Relaxed structures: Pbam Ca2SnO4(010) on Cmc21 BaZnF4(010)

4 cells of Ca2SnO4(010) on 3 of BaZnF4(010), with [100] along [001]; the film is strained by +0.3% and −3.3% in the plane and +1.6% along its normal. The learned potential PET-MAD placed the film on the substrate, for up to three pairs of terminations. DFT then relaxed up to 6 Å on each side of the interface, with the rest of the substrate held and the rest of the film rigid, and the same atoms of each slab alone.

The interface (18 Ba, 32 Ca, 72 F, 64 O, 16 Sn and 18 Zn atoms), relaxed in r2SCAN+rVV10:
220
Lattice="0 5.7647 0 -12.6385 0 0 0 0 53.76" pbc="T T F"
F -10.534 4.337 6.905
F -6.321 4.337 6.905
F -2.108 4.337 6.905
F -10.532 1.526 7.333
F -6.319 1.526 7.333
F -2.107 1.526 7.333
Ba -8.428 2.943 7.846
Ba -4.216 2.943 7.846
Ba -0.003 2.943 7.846
Zn -10.532 5.641 8.344
Zn -6.32 5.641 8.344
Zn -2.107 5.641 8.344
F -8.425 5.594 8.599
F -4.212 5.594 8.599
F 0.001 5.594 8.599
F -10.531 3.821 9.43
F -6.318 3.821 9.43
F -2.105 3.821 9.43
F -10.531 0.862 10.093
F -6.318 0.862 10.093
F -2.105 0.862 10.093
F -8.425 2.649 10.833
F -4.212 2.649 10.833
F 0.001 2.649 10.833
Zn -10.532 2.677 11.028
Zn -6.319 2.677 11.028
Zn -2.106 2.677 11.028
Ba -8.426 5.754 11.809
Ba -4.213 5.754 11.809
Ba 0 5.754 11.809
F -10.532 4.236 12.198
F -6.319 4.236 12.198
F -2.106 4.236 12.198
F -10.532 1.475 12.602
F -6.319 1.475 12.602
F -2.106 1.475 12.602
F -8.426 4.358 14.03
F -4.213 4.358 14.03
F 0 4.358 14.03
F -8.426 1.354 14.434
F -4.213 1.354 14.434
F 0 1.354 14.434
Ba -10.532 2.872 14.823
Ba -6.319 2.872 14.823
Ba -2.106 2.872 14.823
Zn -8.426 5.557 15.616
Zn -4.213 5.557 15.616
Zn 0 5.557 15.616
F -10.532 5.519 15.789
F -6.319 5.519 15.789
F -2.106 5.519 15.789
F -8.426 3.696 16.498
F -4.213 3.696 16.498
F 0 3.696 16.498
F -8.426 0.813 17.297
F -4.213 0.813 17.297
F 0 0.813 17.297
F -10.532 2.636 18.006
F -6.319 2.636 18.006
F -2.106 2.636 18.006
Zn -8.426 2.674 18.179
Zn -4.213 2.674 18.179
Zn 0 2.674 18.179
Ba -10.532 5.754 18.972
Ba -6.319 5.754 18.972
Ba -2.106 5.754 18.972
F -8.426 4.236 19.361
F -4.213 4.236 19.361
F 0 4.236 19.361
F -8.426 1.475 19.765
F -4.213 1.475 19.765
F 0 1.475 19.765
F -10.532 4.358 21.193
F -6.319 4.358 21.193
F -2.106 4.358 21.193
F -10.532 1.354 21.597
F -6.319 1.354 21.597
F -2.106 1.354 21.597
Ba -4.214 2.891 21.889
Ba -8.395 2.885 21.988
Ba -0.032 2.886 21.988
Zn -10.532 5.562 22.745
F -4.216 5.571 22.742
Zn -6.261 5.57 22.817
Zn -2.169 5.57 22.816
F -8.355 5.527 22.989
F -0.074 5.526 22.991
F -10.533 3.726 23.579
F -6.127 3.672 23.674
F -2.302 3.671 23.675
F -10.533 0.818 24.419
F -6.103 0.856 24.534
F -2.327 0.855 24.536
F -12.63 2.608 24.981
F -8.439 2.609 24.986
Zn -10.534 2.658 25.209
Zn -6.316 2.653 25.355
Zn -2.113 2.652 25.354
Ba -12.583 0.061 26.089
Ba -8.488 0.064 26.096
F -4.214 2.715 26.09
F -10.537 4.247 26.29
F -6.498 4.291 26.333
F -1.932 4.287 26.337
Ba -4.214 5.756 26.623
F -10.539 1.688 26.983
F -6.68 1.728 27.101
F -1.754 1.721 27.099
O -12.212 5.038 28.512
O -8.879 5.039 28.515
Ca -7.28 3.435 28.621
Ca -1.175 3.436 28.618
Ca -10.546 3.465 28.556
Ca -4.231 3.33 28.782
O -5.674 5.03 28.761
O -2.785 5.03 28.755
Ca -10.547 0.416 29.717
O -12.158 2.125 29.675
O -8.936 2.125 29.677
Ca -1.101 0.377 29.848
O -5.776 2.071 29.835
O -2.683 2.071 29.831
Ca -7.355 0.376 29.855
Ca -4.229 0.307 30.141
O -10.548 4.184 31.106
O -7.373 4.163 31.193
O -1.085 4.164 31.189
O -4.229 4.118 31.307
Sn -12.123 2.848 31.599
Sn -8.973 2.847 31.601
Sn -5.822 2.819 31.721
Sn -2.635 2.819 31.719
O -10.549 1.512 32.026
O -7.413 1.507 32.12
O -1.045 1.507 32.116
O -4.228 1.509 32.239
Ca -10.548 5.331 33.37
Ca -7.401 5.317 33.422
Ca -1.057 5.317 33.42
O -12.112 3.603 33.501
O -8.986 3.603 33.502
Ca -4.229 5.292 33.506
O -5.832 3.605 33.588
O -2.626 3.605 33.587
O -12.129 0.72 34.675
O -8.969 0.72 34.675
O -5.809 0.72 34.675
O -2.65 0.72 34.675
Ca -10.549 2.431 34.786
Ca -7.389 2.431 34.786
Ca -4.229 2.431 34.786
Ca -1.07 2.431 34.786
O -10.549 4.381 36.092
O -7.389 4.381 36.092
O -4.23 4.381 36.092
O -1.07 4.381 36.092
Sn -12.129 5.707 36.563
Sn -8.969 5.707 36.563
Sn -5.809 5.707 36.563
Sn -2.65 5.707 36.563
O -10.549 1.268 37.034
O -7.389 1.268 37.034
O -4.23 1.268 37.034
O -1.07 1.268 37.034
Ca -10.549 3.218 38.339
Ca -7.389 3.218 38.339
Ca -4.23 3.218 38.339
Ca -1.07 3.218 38.339
O -12.129 4.929 38.451
O -8.969 4.929 38.451
O -5.81 4.929 38.451
O -2.65 4.929 38.451
O -12.129 2.046 39.592
O -8.969 2.046 39.592
O -5.81 2.046 39.592
O -2.65 2.046 39.592
Ca -10.549 0.336 39.703
Ca -7.389 0.336 39.703
Ca -4.23 0.336 39.703
Ca -1.07 0.336 39.703
O -10.549 4.151 41.009
O -7.389 4.151 41.009
O -4.23 4.151 41.009
O -1.07 4.151 41.009
Sn -12.129 2.825 41.48
Sn -8.969 2.825 41.48
Sn -5.809 2.825 41.48
Sn -2.65 2.825 41.48
O -10.549 1.496 41.912
O -7.389 1.496 41.912
O -4.23 1.496 41.912
O -1.07 1.496 41.912
Ca -10.55 5.309 43.178
Ca -7.39 5.309 43.178
Ca -4.231 5.309 43.178
Ca -1.071 5.309 43.178
O -12.131 3.594 43.372
O -8.971 3.594 43.372
O -5.812 3.594 43.372
O -2.652 3.594 43.372
O -12.13 0.729 44.413
O -8.971 0.729 44.413
O -5.811 0.729 44.413
O -2.651 0.729 44.413
Ca -10.549 2.43 44.681
Ca -7.389 2.43 44.681
Ca -4.23 2.43 44.681
Ca -1.07 2.43 44.681
O -10.548 4.359 45.917
O -7.389 4.359 45.917
O -4.229 4.359 45.917
O -1.069 4.359 45.917
Sn -12.129 5.673 46.252
Sn -8.969 5.673 46.252
Sn -5.809 5.673 46.252
Sn -2.65 5.673 46.252
O -10.549 1.051 46.873
O -7.389 1.051 46.873
O -4.229 1.051 46.873
O -1.07 1.051 46.873

The strained slab of Pbam Ca2SnO4(010) alone (32 Ca, 64 O and 16 Sn atoms), relaxed in r2SCAN+rVV10:
112
Lattice="0 5.7647 0 -12.6385 0 0 0 0 32" pbc="T T F"
Ca -10.552 3.51 6.943
Ca -7.392 3.51 6.943
Ca -4.233 3.51 6.943
Ca -1.073 3.51 6.943
O -12.132 5.011 6.92
O -8.972 5.011 6.92
O -5.812 5.011 6.92
O -2.653 5.011 6.92
O -12.132 2.115 7.938
O -8.972 2.115 7.938
O -5.813 2.115 7.938
O -2.653 2.115 7.938
Ca -10.552 0.386 8.086
Ca -7.392 0.386 8.087
Ca -4.233 0.386 8.087
Ca -1.073 0.386 8.087
O -10.552 4.151 9.412
O -7.393 4.152 9.412
O -4.233 4.152 9.412
O -1.073 4.151 9.412
Sn -12.132 2.829 9.865
Sn -8.972 2.829 9.865
Sn -5.813 2.829 9.865
Sn -2.653 2.829 9.865
O -10.552 1.503 10.321
O -7.393 1.502 10.321
O -4.233 1.503 10.321
O -1.073 1.503 10.321
Ca -10.552 5.306 11.632
Ca -7.393 5.306 11.632
Ca -4.233 5.306 11.632
Ca -1.074 5.306 11.632
O -12.132 3.594 11.75
O -8.973 3.594 11.75
O -5.813 3.594 11.75
O -2.653 3.594 11.75
O -12.133 0.711 12.875
O -8.973 0.711 12.875
O -5.813 0.711 12.875
O -2.654 0.711 12.875
Ca -10.552 2.421 12.986
Ca -7.393 2.421 12.986
Ca -4.233 2.421 12.986
Ca -1.073 2.421 12.986
O -10.553 4.371 14.292
O -7.393 4.371 14.292
O -4.234 4.371 14.292
O -1.074 4.371 14.292
Sn -12.133 5.697 14.763
Sn -8.973 5.697 14.763
Sn -5.813 5.697 14.763
Sn -2.654 5.697 14.763
O -10.553 1.259 15.234
O -7.393 1.259 15.234
O -4.234 1.259 15.234
O -1.074 1.259 15.234
Ca -10.553 3.208 16.54
Ca -7.393 3.208 16.54
Ca -4.234 3.208 16.54
Ca -1.074 3.208 16.54
O -12.133 4.919 16.651
O -8.973 4.919 16.651
O -5.814 4.919 16.651
O -2.654 4.919 16.651
O -12.133 2.037 17.792
O -8.973 2.037 17.792
O -5.814 2.037 17.792
O -2.654 2.037 17.792
Ca -10.553 0.326 17.903
Ca -7.393 0.326 17.903
Ca -4.234 0.326 17.903
Ca -1.074 0.326 17.903
O -10.553 4.141 19.209
O -7.393 4.141 19.209
O -4.234 4.141 19.209
O -1.074 4.141 19.209
Sn -12.133 2.815 19.68
Sn -8.973 2.815 19.68
Sn -5.813 2.815 19.68
Sn -2.654 2.815 19.68
O -10.553 1.486 20.112
O -7.393 1.486 20.112
O -4.234 1.486 20.112
O -1.074 1.486 20.112
Ca -10.554 5.299 21.378
Ca -7.394 5.299 21.378
Ca -4.235 5.299 21.378
Ca -1.075 5.299 21.378
O -12.135 3.584 21.572
O -8.975 3.584 21.572
O -5.816 3.584 21.572
O -2.656 3.584 21.572
O -12.134 0.719 22.613
O -8.975 0.719 22.613
O -5.815 0.719 22.613
O -2.655 0.719 22.613
Ca -10.553 2.42 22.881
Ca -7.393 2.42 22.881
Ca -4.234 2.42 22.881
Ca -1.074 2.42 22.881
O -10.552 4.35 24.117
O -7.392 4.35 24.117
O -4.233 4.35 24.117
O -1.073 4.35 24.117
Sn -12.133 5.664 24.452
Sn -8.973 5.664 24.452
Sn -5.813 5.664 24.452
Sn -2.654 5.664 24.452
O -10.553 1.041 25.073
O -7.393 1.041 25.073
O -4.233 1.041 25.073
O -1.074 1.041 25.073

The interface (18 Ba, 32 Ca, 72 F, 64 O, 16 Sn and 18 Zn atoms), relaxed in r2SCAN+rVV10:
220
Lattice="0 5.7647 0 -12.6385 0 0 0 0 53.76" pbc="T T F"
F -10.534 4.337 6.89
F -6.321 4.337 6.89
F -2.108 4.337 6.89
F -10.532 1.526 7.318
F -6.319 1.526 7.318
F -2.107 1.526 7.318
Ba -8.428 2.943 7.83
Ba -4.216 2.943 7.83
Ba -0.003 2.943 7.83
Zn -10.532 5.641 8.328
Zn -6.32 5.641 8.328
Zn -2.107 5.641 8.328
F -8.425 5.594 8.583
F -4.212 5.594 8.583
F 0.001 5.594 8.583
F -10.531 3.821 9.414
F -6.318 3.821 9.414
F -2.105 3.821 9.414
F -10.531 0.862 10.077
F -6.318 0.862 10.077
F -2.105 0.862 10.077
F -8.425 2.649 10.817
F -4.212 2.649 10.817
F 0.001 2.649 10.817
Zn -10.532 2.677 11.012
Zn -6.319 2.677 11.012
Zn -2.106 2.677 11.012
Ba -8.426 5.754 11.793
Ba -4.213 5.754 11.793
Ba 0 5.754 11.793
F -10.532 4.236 12.182
F -6.319 4.236 12.182
F -2.106 4.236 12.182
F -10.532 1.475 12.586
F -6.319 1.475 12.586
F -2.106 1.475 12.586
F -8.426 4.358 14.014
F -4.213 4.358 14.014
F 0 4.358 14.014
F -8.426 1.354 14.418
F -4.213 1.354 14.418
F 0 1.354 14.418
Ba -10.532 2.872 14.807
Ba -6.319 2.872 14.807
Ba -2.106 2.872 14.807
Zn -8.426 5.557 15.6
Zn -4.213 5.557 15.6
Zn 0 5.557 15.6
F -10.532 5.519 15.773
F -6.319 5.519 15.773
F -2.106 5.519 15.773
F -8.426 3.696 16.482
F -4.213 3.696 16.482
F 0 3.696 16.482
F -8.426 0.813 17.282
F -4.213 0.813 17.282
F 0 0.813 17.282
F -10.532 2.636 17.99
F -6.319 2.636 17.99
F -2.106 2.636 17.99
Zn -8.426 2.674 18.163
Zn -4.213 2.674 18.163
Zn 0 2.674 18.163
Ba -10.532 5.754 18.956
Ba -6.319 5.754 18.956
Ba -2.106 5.754 18.956
F -8.426 4.236 19.345
F -4.213 4.236 19.345
F 0 4.236 19.345
F -8.426 1.475 19.75
F -4.213 1.475 19.75
F 0 1.475 19.75
F -10.532 4.358 21.177
F -6.319 4.358 21.177
F -2.106 4.358 21.177
F -10.532 1.354 21.581
F -6.319 1.354 21.581
F -2.106 1.354 21.581
Ba -8.398 2.892 21.905
Ba -4.242 2.893 21.904
Ba 0 2.89 21.972
Zn -10.479 5.566 22.775
Zn -6.319 5.574 22.834
Zn -2.157 5.567 22.773
F -8.385 5.546 22.863
F -4.25 5.545 22.866
F -0.001 5.522 23.014
F -6.318 3.616 23.549
F -10.43 3.676 23.6
F -2.211 3.678 23.601
F -10.393 0.815 24.488
F -2.247 0.815 24.486
F -6.316 0.957 24.516
F 0.001 2.584 25.015
Zn -10.501 2.663 25.264
Zn -6.321 2.737 25.34
Zn -2.135 2.663 25.263
F -8.422 2.688 25.607
F -4.216 2.691 25.621
F -6.319 4.535 25.957
Ba 0.001 0.046 26.071
F -10.641 4.273 26.317
F -1.999 4.274 26.317
Ba -8.431 0.056 26.495
Ba -4.203 0.054 26.476
F -10.635 1.677 27.019
F -2 1.676 27.015
F -6.33 2.016 27.308
O -0.01 4.754 28.488
Ca -11.024 3.273 28.637
Ca -1.637 3.276 28.636
O -9.369 4.71 28.595
O -3.294 4.712 28.59
O -6.335 4.795 28.564
Ca -7.824 3.188 28.805
Ca -4.84 3.19 28.797
O -7.931 1.245 29.927
O -4.734 1.248 29.926
O -11.06 1.27 29.922
O -1.603 1.27 29.92
Sn -0.013 5.692 30.313
Sn -9.497 5.663 30.381
Sn -6.332 5.675 30.371
Sn -3.168 5.665 30.377
O -11.08 4.359 30.838
O -1.585 4.36 30.835
O -7.896 4.346 30.922
O -4.766 4.347 30.918
Ca -11.078 2.385 32.142
Ca -1.586 2.385 32.141
O -0.013 0.671 32.228
Ca -7.918 2.374 32.203
Ca -4.745 2.376 32.2
O -9.496 0.672 32.264
O -6.332 0.686 32.253
O -3.168 0.672 32.261
O -9.5 3.559 33.399
O -6.332 3.558 33.407
O -3.164 3.559 33.399
O -0.013 3.555 33.394
Ca -11.081 5.27 33.498
Ca -7.913 5.259 33.499
Ca -4.75 5.26 33.499
Ca -1.584 5.271 33.498
O -11.072 1.456 34.808
O -7.912 1.456 34.808
O -4.752 1.456 34.808
O -1.593 1.456 34.808
Sn -9.492 2.782 35.279
Sn -6.332 2.782 35.279
Sn -3.172 2.782 35.279
Sn -0.013 2.782 35.279
O -11.072 4.108 35.75
O -7.912 4.108 35.75
O -4.752 4.108 35.75
O -1.593 4.108 35.75
Ca -11.071 0.294 37.055
Ca -7.912 0.294 37.055
Ca -4.752 0.294 37.055
Ca -1.593 0.294 37.055
O -9.492 2.004 37.166
O -6.332 2.004 37.166
O -3.172 2.004 37.166
O -0.013 2.004 37.166
O -9.492 4.886 38.308
O -6.332 4.886 38.308
O -3.172 4.886 38.308
O -0.013 4.886 38.308
Ca -11.071 3.176 38.419
Ca -7.911 3.176 38.419
Ca -4.752 3.176 38.419
Ca -1.592 3.176 38.419
O -11.071 1.226 39.724
O -7.912 1.226 39.724
O -4.752 1.226 39.724
O -1.593 1.226 39.724
Sn -9.492 5.665 40.196
Sn -6.332 5.665 40.196
Sn -3.172 5.665 40.196
Sn -0.013 5.665 40.196
O -11.071 4.339 40.667
O -7.912 4.339 40.667
O -4.752 4.339 40.667
O -1.593 4.339 40.667
Ca -11.071 2.389 41.972
Ca -7.912 2.389 41.972
Ca -4.752 2.389 41.972
Ca -1.593 2.389 41.972
O -9.493 0.681 42.066
O -6.333 0.681 42.066
O -3.174 0.681 42.066
O -0.014 0.681 42.066
O -9.492 3.572 43.222
O -6.332 3.572 43.222
O -3.172 3.572 43.222
O -0.013 3.572 43.222
Ca -11.07 5.266 43.287
Ca -7.911 5.266 43.287
Ca -4.751 5.266 43.287
Ca -1.591 5.266 43.287
O -11.072 1.496 44.544
O -7.913 1.496 44.544
O -4.753 1.496 44.544
O -1.594 1.496 44.544
Sn -9.492 2.807 45.119
Sn -6.332 2.807 45.119
Sn -3.173 2.807 45.119
Sn -0.013 2.807 45.119
O -11.072 4.164 45.544
O -7.913 4.164 45.544
O -4.753 4.164 45.544
O -1.593 4.164 45.544
Ca -11.074 0.406 46.639
Ca -7.915 0.406 46.639
Ca -4.755 0.406 46.639
Ca -1.595 0.406 46.639
O -9.495 1.805 46.876
O -6.335 1.805 46.876
O -3.176 1.805 46.876
O -0.016 1.805 46.876

The strained slab of Pbam Ca2SnO4(010) alone (32 Ca, 64 O and 16 Sn atoms), relaxed in r2SCAN+rVV10:
112
Lattice="0 5.7647 0 -12.6385 0 0 0 0 32" pbc="T T F"
O -9.492 4.664 6.849
O -6.333 4.664 6.849
O -3.173 4.664 6.849
O -0.013 4.664 6.849
Ca -11.072 3.267 7.099
Ca -7.912 3.267 7.099
Ca -4.753 3.267 7.099
Ca -1.593 3.267 7.099
O -11.072 1.254 8.175
O -7.912 1.254 8.175
O -4.752 1.254 8.175
O -1.593 1.254 8.175
Sn -9.492 5.669 8.604
Sn -6.332 5.669 8.604
Sn -3.172 5.669 8.604
Sn -0.013 5.669 8.604
O -11.072 4.356 9.181
O -7.912 4.356 9.181
O -4.753 4.356 9.181
O -1.593 4.356 9.181
O -9.491 0.672 10.501
O -6.332 0.672 10.501
O -3.172 0.672 10.501
O -0.013 0.672 10.501
Ca -11.071 2.367 10.457
Ca -7.912 2.367 10.457
Ca -4.752 2.367 10.457
Ca -1.592 2.367 10.457
O -9.491 3.549 11.667
O -6.332 3.549 11.667
O -3.172 3.549 11.667
O -0.013 3.549 11.667
Ca -11.071 5.255 11.749
Ca -7.912 5.255 11.749
Ca -4.752 5.255 11.749
Ca -1.592 5.255 11.749
O -11.071 1.448 13.072
O -7.912 1.448 13.072
O -4.752 1.448 13.072
O -1.592 1.448 13.072
Sn -9.491 2.773 13.543
Sn -6.332 2.773 13.543
Sn -3.172 2.773 13.543
Sn -0.012 2.773 13.543
O -11.071 4.1 14.015
O -7.912 4.1 14.015
O -4.752 4.1 14.015
O -1.592 4.1 14.015
Ca -11.071 0.285 15.32
Ca -7.911 0.285 15.32
Ca -4.752 0.285 15.32
Ca -1.592 0.285 15.32
O -9.491 1.995 15.431
O -6.332 1.995 15.431
O -3.172 1.995 15.431
O -0.013 1.995 15.431
O -9.491 4.878 16.572
O -6.332 4.878 16.572
O -3.172 4.878 16.572
O -0.012 4.878 16.572
Ca -11.071 3.167 16.683
Ca -7.911 3.167 16.683
Ca -4.752 3.167 16.683
Ca -1.592 3.167 16.683
O -11.071 1.217 17.989
O -7.912 1.217 17.989
O -4.752 1.217 17.989
O -1.592 1.217 17.989
Sn -9.491 5.656 18.46
Sn -6.332 5.656 18.46
Sn -3.172 5.656 18.46
Sn -0.012 5.656 18.46
O -11.071 4.33 18.931
O -7.912 4.33 18.931
O -4.752 4.33 18.931
O -1.592 4.33 18.931
Ca -11.071 2.38 20.236
Ca -7.912 2.38 20.236
Ca -4.752 2.38 20.236
Ca -1.592 2.38 20.236
O -9.493 0.673 20.33
O -6.333 0.673 20.33
O -3.173 0.673 20.33
O -0.014 0.673 20.33
O -9.491 3.563 21.487
O -6.332 3.563 21.487
O -3.172 3.563 21.487
O -0.013 3.563 21.487
Ca -11.07 5.257 21.552
Ca -7.91 5.257 21.552
Ca -4.751 5.257 21.552
Ca -1.591 5.257 21.552
O -11.072 1.487 22.808
O -7.913 1.487 22.808
O -4.753 1.487 22.808
O -1.593 1.487 22.808
Sn -9.492 2.798 23.383
Sn -6.332 2.798 23.383
Sn -3.172 2.798 23.383
Sn -0.013 2.798 23.383
O -11.072 4.155 23.809
O -7.912 4.155 23.809
O -4.753 4.155 23.809
O -1.593 4.155 23.809
Ca -11.074 0.397 24.904
Ca -7.914 0.397 24.904
Ca -4.755 0.397 24.904
Ca -1.595 0.397 24.904
O -9.495 1.796 25.14
O -6.335 1.796 25.14
O -3.175 1.796 25.14
O -0.016 1.796 25.14

The interface (18 Ba, 32 Ca, 72 F, 64 O, 16 Sn and 18 Zn atoms), relaxed in r2SCAN+rVV10:
220
Lattice="0 5.7647 0 -12.6385 0 0 0 0 53.76" pbc="T T F"
F -10.534 4.337 7.021
F -6.321 4.337 7.021
F -2.108 4.337 7.021
F -10.532 1.526 7.449
F -6.319 1.526 7.449
F -2.107 1.526 7.449
Ba -8.428 2.943 7.961
Ba -4.216 2.943 7.961
Ba -0.003 2.943 7.961
Zn -10.532 5.641 8.46
Zn -6.32 5.641 8.46
Zn -2.107 5.641 8.46
F -8.425 5.594 8.715
F -4.212 5.594 8.715
F 0.001 5.594 8.715
F -10.531 3.821 9.546
F -6.318 3.821 9.546
F -2.105 3.821 9.546
F -10.531 0.862 10.208
F -6.318 0.862 10.208
F -2.105 0.862 10.208
F -8.425 2.649 10.948
F -4.212 2.649 10.948
F 0.001 2.649 10.948
Zn -10.532 2.677 11.144
Zn -6.319 2.677 11.144
Zn -2.106 2.677 11.144
Ba -8.426 5.754 11.924
Ba -4.213 5.754 11.924
Ba 0 5.754 11.924
F -10.532 4.236 12.313
F -6.319 4.236 12.313
F -2.106 4.236 12.313
F -10.532 1.475 12.718
F -6.319 1.475 12.718
F -2.106 1.475 12.718
F -8.426 4.358 14.145
F -4.213 4.358 14.145
F 0 4.358 14.145
F -8.426 1.354 14.549
F -4.213 1.354 14.549
F 0 1.354 14.549
Ba -10.532 2.872 14.939
Ba -6.319 2.872 14.939
Ba -2.106 2.872 14.939
Zn -8.426 5.557 15.732
Zn -4.213 5.557 15.732
Zn 0 5.557 15.732
F -10.532 5.519 15.905
F -6.319 5.519 15.905
F -2.106 5.519 15.905
F -8.426 3.696 16.613
F -4.213 3.696 16.613
F 0 3.696 16.613
F -8.426 0.813 17.413
F -4.213 0.813 17.413
F 0 0.813 17.413
F -10.532 2.636 18.122
F -6.319 2.636 18.122
F -2.106 2.636 18.122
Zn -8.426 2.674 18.295
Zn -4.213 2.674 18.295
Zn 0 2.674 18.295
Ba -10.532 5.754 19.087
Ba -6.319 5.754 19.087
Ba -2.106 5.754 19.087
F -8.426 4.236 19.477
F -4.213 4.236 19.477
F 0 4.236 19.477
F -8.426 1.475 19.881
F -4.213 1.475 19.881
F 0 1.475 19.881
F -10.532 4.358 21.308
F -6.319 4.358 21.308
F -2.106 4.358 21.308
F -10.532 1.354 21.713
F -6.319 1.354 21.713
F -2.106 1.354 21.713
Ba -4.213 2.897 21.99
Ba -8.391 2.892 22.096
Ba -0.035 2.892 22.096
Zn -10.531 5.57 22.878
F -4.212 5.577 22.916
Zn -6.26 5.576 22.952
Zn -2.165 5.576 22.952
F -8.355 5.528 23.163
F -0.069 5.527 23.164
F -6.151 3.633 23.713
F -2.273 3.633 23.713
F -10.53 3.711 23.651
F -10.531 0.794 24.599
F -6.142 0.876 24.692
F -2.278 0.877 24.691
F -12.615 2.583 25.063
F -8.445 2.58 25.064
Zn -10.531 2.676 25.294
Zn -6.305 2.684 25.435
Zn -2.119 2.685 25.437
F -4.21 2.523 26.1
F -6.354 4.447 26.18
F -2.072 4.449 26.178
F -10.529 4.323 26.274
Ba -12.582 5.738 26.251
Ba -8.48 5.741 26.256
Ba -4.214 5.611 26.845
F -10.529 1.748 27.122
F -6.935 1.898 27.22
F -1.478 1.901 27.22
O -12.176 4.058 28.494
O -8.875 4.058 28.493
O -5.69 4.119 28.731
O -2.723 4.12 28.732
Sn -10.526 2.843 28.986
Sn -7.324 2.842 29.096
Sn -1.088 2.843 29.097
Sn -4.206 2.874 29.356
O -12.13 1.562 29.455
O -8.92 1.56 29.452
O -5.732 1.552 29.588
O -2.679 1.552 29.591
Ca -12.105 5.378 30.72
Ca -8.944 5.378 30.72
O -10.525 3.663 30.861
Ca -5.794 5.372 30.86
Ca -2.617 5.371 30.86
O -7.37 3.652 30.968
O -1.041 3.652 30.968
O -4.206 3.684 31.173
O -10.525 0.76 32.05
O -7.386 0.773 32.07
O -4.206 0.797 32.095
O -1.026 0.774 32.071
Ca -12.085 2.497 32.181
Ca -8.965 2.497 32.181
Ca -5.817 2.489 32.286
Ca -2.594 2.489 32.285
O -12.102 4.433 33.512
O -8.947 4.433 33.512
O -5.793 4.452 33.522
O -2.617 4.452 33.522
Sn -10.524 0.005 33.963
Sn -7.365 0.005 33.963
Sn -4.205 0.005 33.963
Sn -1.046 0.005 33.963
O -12.104 1.331 34.434
O -8.945 1.331 34.434
O -5.785 1.331 34.434
O -2.626 1.331 34.434
Ca -12.104 3.281 35.739
Ca -8.945 3.281 35.739
Ca -5.785 3.281 35.739
Ca -2.625 3.281 35.739
O -10.524 4.991 35.85
O -7.365 4.991 35.85
O -4.205 4.991 35.85
O -1.046 4.991 35.85
O -10.524 2.109 36.992
O -7.365 2.109 36.992
O -4.205 2.109 36.992
O -1.046 2.109 36.992
Ca -12.104 0.399 37.103
Ca -8.944 0.399 37.103
Ca -5.785 0.399 37.103
Ca -2.625 0.399 37.103
O -12.104 4.213 38.408
O -8.945 4.213 38.408
O -5.785 4.213 38.408
O -2.625 4.213 38.408
Sn -10.524 2.887 38.88
Sn -7.365 2.887 38.88
Sn -4.205 2.887 38.88
Sn -1.046 2.887 38.88
O -12.104 1.561 39.351
O -8.945 1.561 39.351
O -5.785 1.561 39.351
O -2.625 1.561 39.351
Ca -12.104 5.376 40.656
Ca -8.945 5.376 40.656
Ca -5.785 5.376 40.656
Ca -2.625 5.376 40.656
O -10.525 3.666 40.767
O -7.365 3.666 40.767
O -4.205 3.666 40.767
O -1.046 3.666 40.767
O -10.525 0.783 41.909
O -7.365 0.783 41.909
O -4.205 0.783 41.909
O -1.046 0.783 41.909
Ca -12.104 2.494 42.02
Ca -8.945 2.494 42.02
Ca -5.785 2.494 42.02
Ca -2.625 2.494 42.02
O -12.104 4.457 43.321
O -8.945 4.457 43.321
O -5.785 4.457 43.321
O -2.626 4.457 43.321
Sn -10.525 0.017 43.792
Sn -7.365 0.017 43.792
Sn -4.205 0.017 43.792
Sn -1.046 0.017 43.792
O -12.105 1.343 44.229
O -8.945 1.343 44.229
O -5.786 1.343 44.229
O -2.626 1.343 44.229
Ca -12.104 3.334 45.565
Ca -8.944 3.334 45.565
Ca -5.784 3.334 45.565
Ca -2.625 3.334 45.565
O -10.525 5.063 45.71
O -7.365 5.063 45.71
O -4.206 5.063 45.71
O -1.046 5.063 45.71
Ca -12.103 0.694 46.73
Ca -8.944 0.694 46.73
Ca -5.784 0.694 46.73
Ca -2.624 0.694 46.73
O -10.524 2.192 46.729
O -7.365 2.192 46.729
O -4.205 2.192 46.729
O -1.046 2.192 46.729
